Relaxed structures: Fm-3m SrF2(110) on Pm-3m KZnF3(110)

1 cell of SrF2(110) on 1 of KZnF3(110), with [1-10] along [001]; the film is strained by −1.2% and −1.2% in the plane and +1.1% along its normal. The learned potential PET-MAD placed the film on the substrate, for up to three pairs of terminations. DFT then relaxed up to 6 Å on each side of the interface, with the rest of the substrate held and the rest of the film rigid, and the same atoms of each slab alone.

The interface (39 F, 7 K, 9 Sr and 7 Zn atoms), relaxed in r2SCAN+rVV10:
62
Lattice="4.0344 0 0 0 5.7055 0 0 0 51.2" pbc="T T F"
F 2.018 4.292 6.564
K 4.034 5.515 7.64
F 4.032 2.564 7.722
Zn 2.015 2.871 7.78
F 2.017 1.279 8.974
F 2.014 4.135 9.322
F 0 0.022 10.569
K 0 2.811 10.596
Zn 2.017 5.703 10.565
F 2.017 1.426 12.001
F 2.017 4.279 12.001
K 0 0 13.427
F 0 2.853 13.427
Zn 2.017 2.853 13.427
F 2.017 1.426 14.853
F 2.017 4.279 14.853
F 0 0 16.28
Zn 2.017 0 16.28
K 0 2.853 16.28
F 2.017 1.426 17.706
F 2.017 4.279 17.706
K 0 0 19.133
F 0 2.853 19.133
Zn 2.017 2.853 19.133
F 2.017 1.426 20.559
F 2.017 4.279 20.559
F 0.001 0.051 21.95
K 0.002 2.829 21.871
Zn 2.018 5.681 22.034
F 2.019 4.004 23.136
F 2.019 1.036 23.77
Zn 2.021 2.785 24.616
F 0.004 2.578 24.794
K 0.005 5.673 25.677
F 2.022 4.068 26.025
F 0.008 1.707 28.008
F 0.007 4.55 28.199
Sr 2.025 3.173 28.263
Sr 0.008 0.314 30.157
F 2.025 1.74 30.218
F 2.025 4.586 30.237
F 0.008 1.731 32.252
Sr 2.025 3.17 32.283
F 0.008 4.612 32.255
Sr 0.008 0.316 34.319
F 2.026 1.753 34.319
F 2.026 4.585 34.319
F 0.008 1.732 36.383
Sr 2.025 3.169 36.383
F 0.008 4.606 36.382
Sr 0.008 0.316 38.446
F 2.026 1.753 38.446
F 2.026 4.585 38.446
F 0.009 1.728 40.52
Sr 2.025 3.169 40.487
F 0.009 4.608 40.519
F 2.026 1.752 42.547
F 2.026 4.586 42.547
Sr 0.007 0.316 42.631
Sr 2.026 3.168 44.483
F 0.01 1.807 44.621
F 0.01 4.526 44.614

The strained slab of Fm-3m SrF2(110) alone (18 F and 9 Sr atoms), relaxed in r2SCAN+rVV10:
27
Lattice="4.0344 0 0 0 5.7055 0 0 0 30.24" pbc="T T F"
F 0.011 1.807 6.88
F 0.011 4.526 6.891
Sr 2.028 3.165 7.02
Sr 0.008 0.313 8.871
F 2.027 1.749 8.956
F 2.027 4.583 8.957
F 0.01 1.725 10.985
Sr 2.027 3.166 11.017
F 0.01 4.607 10.986
Sr 0.009 0.314 13.058
F 2.027 1.751 13.058
F 2.027 4.582 13.059
F 0.01 1.729 15.122
Sr 2.027 3.166 15.122
F 0.01 4.603 15.122
Sr 0.009 0.314 17.185
F 2.027 1.751 17.185
F 2.027 4.582 17.185
Sr 2.026 3.166 19.226
F 0.01 1.725 19.259
F 0.01 4.606 19.259
F 2.027 1.749 21.286
F 2.027 4.583 21.286
Sr 0.008 0.314 21.37
Sr 2.028 3.165 23.222
F 0.011 1.805 23.36
F 0.011 4.524 23.354
